Relaxed structures: R-3c Ba3W2O9(11-20) on I4/mcm KInTe2(211)

1 cell of Ba3W2O9(11-20) on 1 of KInTe2(211), with [1-10-1] along [1-1-1]; the film is strained by +3.8% and −4.6% in the plane and +1.2% along its normal. The learned potential PET-MAD placed the film on the substrate, for up to three pairs of terminations. DFT then relaxed up to 6 Å on each side of the interface, with the rest of the substrate held and the rest of the film rigid, and the same atoms of each slab alone.

The interface (24 Ba, 14 In, 14 K, 72 O, 28 Te and 16 W atoms), relaxed in r2SCAN+rVV10:
168
Lattice="7.1144 0 0 -1.4415 11.2276 0 0 0 56" pbc="T T F"
K 5.352 10.792 6.514
Te 2.963 4.546 6.677
In 5.613 5.2 7.085
Te -0.33 7.585 7.069
Te 1.68 11.004 7.104
Te 6.735 2.767 7.844
In 3.936 2.298 8.062
K 3.248 7.966 8.126
K 1.35 5.335 9.801
In 0.706 10.856 9.781
Te 5.024 10.507 10.066
Te 4.937 5.758 10.54
Te 3.04 2.124 10.732
Te 1.574 8.619 11.246
K 6.618 2.618 11.497
In 5.898 8.231 11.497
In 4.007 5.592 13.203
K 3.286 11.206 13.203
Te 1.216 5.205 13.454
Te 1.17 0.464 13.954
Te 4.952 8.081 14.158
Te 4.907 3.34 14.659
In 2.116 2.953 14.909
K 1.395 8.567 14.909
In 0.225 0.314 16.616
K -0.496 5.928 16.616
Te 3.107 11.154 16.866
Te 3.061 6.413 17.367
Te 1.17 2.803 17.571
Te -0.317 9.289 18.072
K 4.727 3.288 18.322
In 4.007 8.902 18.322
K 2.837 0.649 20.029
In 2.116 6.263 20.029
Te -0.675 5.876 20.279
Te 6.394 1.135 20.78
Te 3.061 8.752 20.984
Te 3.015 4.011 21.485
In 0.225 3.623 21.735
K -0.496 9.237 21.735
In 5.448 0.984 23.442
K 4.727 6.598 23.442
Te 2.657 0.597 23.692
Te 1.22 7.098 24.144
Te 6.406 3.465 24.399
Te 4.893 9.965 24.924
K 2.86 3.812 25.217
In 2.127 9.604 25.153
In 0.183 7.052 26.713
Te 4.581 6.523 26.983
K 0.584 1.21 27.052
Te 1.089 9.498 27.79
Te 4.282 1.903 28.097
Te 0.94 4.77 28.264
In 5.31 4.35 28.709
K 2.886 7.178 29.583
O 4.68 5.111 30.701
Ba 2.428 3.132 30.937
Ba 3.783 10.887 30.9
O 0.198 1.557 30.977
Ba -0.554 7.414 30.971
O 1.602 9.116 31.136
O 4.058 8.169 31.711
O 2.86 0.587 31.78
O 1.807 6.475 31.848
O -0.903 10.015 31.765
O 4.903 2.618 31.883
O -0.172 4.182 31.865
W 6.749 2.249 32.512
W 5.086 4.627 32.495
W 0.731 10.297 32.465
W 2.51 7.94 32.651
O 3.422 4.441 33.188
O 5.626 6.19 33.2
O 0.628 8.348 33.325
O 2.657 9.865 33.296
O 6.136 0.817 33.443
O 1.188 2.544 33.441
O 5.815 3.588 34.044
O 0.297 10.87 34.146
Ba 0.975 5.247 34.208
O 3.05 7.297 34.248
Ba 3.695 1.661 34.281
Ba 5.193 9.21 34.353
Ba 1.598 9.147 35.886
Ba 0.125 1.745 35.982
Ba 4.508 5.321 35.98
O -0.576 7.379 36.027
O 3.776 10.915 36.028
O 2.319 3.535 36.177
O 2.583 0.887 36.834
O 4.788 2.615 36.826
O -0.151 4.453 36.828
O 2.053 6.185 36.837
O 4.155 8.37 36.943
O -0.957 9.924 36.943
W 3.202 2.36 37.666
W 1.439 4.707 37.662
W 6.036 7.972 37.668
W 4.279 10.322 37.668
O 1.319 2.756 38.391
O 3.321 4.308 38.388
O 6.33 0.573 38.496
O 5.418 6.499 38.498
O 0.51 8.225 38.503
O 2.689 10.064 38.504
O 5.16 9.149 39.156
O 3.704 1.761 39.304
O 0.94 5.304 39.302
Ba 5.877 3.533 39.448
Ba 2.961 7.354 39.351
Ba 0.232 10.935 39.351
Ba 2.318 3.533 40.998
O 0.144 1.765 41.139
O 4.497 5.302 41.14
Ba -0.596 7.359 41.095
Ba 3.787 10.935 41.093
O 1.599 9.148 41.289
O 2.774 0.571 41.949
O 1.862 6.501 41.946
O 4.068 8.229 41.938
O -0.872 10.067 41.94
O 4.876 2.757 42.055
O -0.236 4.31 42.056
W 6.757 2.358 42.78
W 5 4.708 42.781
W 2.481 7.974 42.778
W 0.718 10.321 42.774
O 0.598 8.37 43.504
O 2.6 9.922 43.5
O 6.138 0.885 43.61
O 1.231 2.611 43.615
O 3.41 4.45 43.616
O 5.609 6.187 43.608
O 5.881 3.536 44.268
O 2.983 7.375 44.416
O 0.22 10.918 44.415
Ba 3.682 1.74 44.463
Ba 0.953 5.321 44.463
Ba 5.156 9.146 44.56
Ba 1.596 9.15 46.108
Ba 0.127 1.739 46.176
Ba 4.505 5.337 46.171
O 2.322 3.537 46.345
O -0.608 7.391 46.323
O 3.808 10.914 46.321
O 2.577 0.846 47.057
O 4.779 2.6 47.054
O -0.14 4.475 47.051
O 2.061 6.227 47.056
O 4.149 8.368 47.22
O -0.951 9.931 47.224
W 3.161 2.357 47.883
W 1.478 4.717 47.882
W 6.018 7.938 47.99
W 4.294 10.358 47.985
O 1.28 2.742 48.525
O 3.354 4.33 48.526
O 6.382 0.643 48.723
O 5.366 6.424 48.72
O 0.524 8.253 48.743
O 2.671 10.043 48.737
Ba 5.875 3.542 49.37
Ba 2.921 7.397 49.372
O 5.156 9.148 49.388
Ba 0.276 10.902 49.37
O 3.679 1.77 49.488
O 0.96 5.309 49.486

The strained slab of R-3c Ba3W2O9(11-20) alone (24 Ba, 72 O and 16 W atoms), relaxed in r2SCAN+rVV10:
112
Lattice="7.1144 0 0 -1.4415 11.2276 0 0 0 32" pbc="T T F"
O 0.117 1.77 6.737
O 4.519 5.305 6.737
O 1.598 9.149 6.844
Ba 2.318 3.536 6.881
Ba -0.635 7.401 6.858
Ba 3.831 10.899 6.86
O 2.811 0.652 7.497
O 1.826 6.419 7.497
O 4.076 8.257 7.48
O -0.879 10.042 7.478
O 4.842 2.737 7.693
O -0.207 4.337 7.694
W 2.459 7.934 8.237
W 0.736 10.366 8.239
W 6.709 2.351 8.344
W 5.041 4.723 8.343
O 0.595 8.359 9.008
O 2.6 9.941 9.008
O 6.138 0.837 9.167
O 1.211 2.607 9.173
O 3.426 4.466 9.174
O 5.612 6.236 9.167
O 5.876 3.537 9.876
O 2.949 7.391 9.902
O 0.244 10.908 9.902
Ba 3.684 1.723 10.063
Ba 0.952 5.349 10.063
Ba 5.156 9.146 10.116
Ba 1.599 9.146 11.664
Ba 0.126 1.744 11.761
Ba 4.509 5.32 11.759
O -0.575 7.378 11.805
O 3.778 10.915 11.806
O 2.321 3.534 11.955
O 2.585 0.886 12.612
O 4.79 2.614 12.605
O -0.149 4.452 12.607
O 2.055 6.184 12.615
O 4.157 8.37 12.721
O -0.955 9.923 12.722
W 3.204 2.359 13.444
W 1.441 4.707 13.44
W 6.038 7.971 13.446
W 4.281 10.321 13.447
O 1.321 2.756 14.169
O 3.322 4.308 14.166
O 6.332 0.572 14.274
O 5.419 6.498 14.276
O 0.512 8.224 14.281
O 2.691 10.063 14.282
O 5.162 9.149 14.934
O 3.706 1.76 15.082
O 0.942 5.303 15.081
Ba 2.963 7.354 15.129
Ba 0.234 10.934 15.129
Ba 5.878 3.532 15.226
Ba 2.32 3.532 16.776
O 0.146 1.764 16.917
O 4.498 5.301 16.918
Ba -0.595 7.358 16.873
Ba 3.788 10.934 16.871
O 1.6 9.148 17.067
O 2.775 0.571 17.728
O 1.864 6.5 17.724
O 4.069 8.228 17.717
O -0.87 10.066 17.719
O 4.878 2.756 17.833
O -0.235 4.309 17.834
W 6.758 2.357 18.558
W 5.001 4.707 18.559
W 2.483 7.973 18.556
W 0.72 10.32 18.553
O 0.6 8.369 19.282
O 2.601 9.921 19.278
O 6.14 0.884 19.388
O 1.233 2.61 19.393
O 3.412 4.449 19.394
O 5.611 6.186 19.387
O 5.883 3.535 20.046
Ba 3.684 1.74 20.241
Ba 0.954 5.321 20.242
O 2.985 7.374 20.194
O 0.221 10.917 20.193
Ba 5.158 9.146 20.339
Ba 4.506 5.336 21.949
Ba 1.597 9.149 21.886
Ba 0.129 1.738 21.954
O 2.323 3.537 22.123
O -0.607 7.39 22.101
O 3.81 10.913 22.1
O 2.579 0.846 22.835
O 4.781 2.599 22.832
O -0.138 4.475 22.829
O 2.063 6.226 22.835
O 4.15 8.368 22.998
O -0.95 9.93 23.002
W 3.163 2.356 23.661
W 1.48 4.716 23.66
W 6.02 7.938 23.768
W 4.295 10.358 23.764
O 1.282 2.741 24.303
O 3.356 4.33 24.305
O 6.384 0.642 24.502
O 5.368 6.423 24.498
O 0.526 8.252 24.521
O 2.673 10.042 24.515
Ba 5.877 3.541 25.148
Ba 0.277 10.901 25.148
Ba 2.922 7.397 25.151
O 5.158 9.147 25.166
O 3.68 1.769 25.267
O 0.961 5.308 25.264
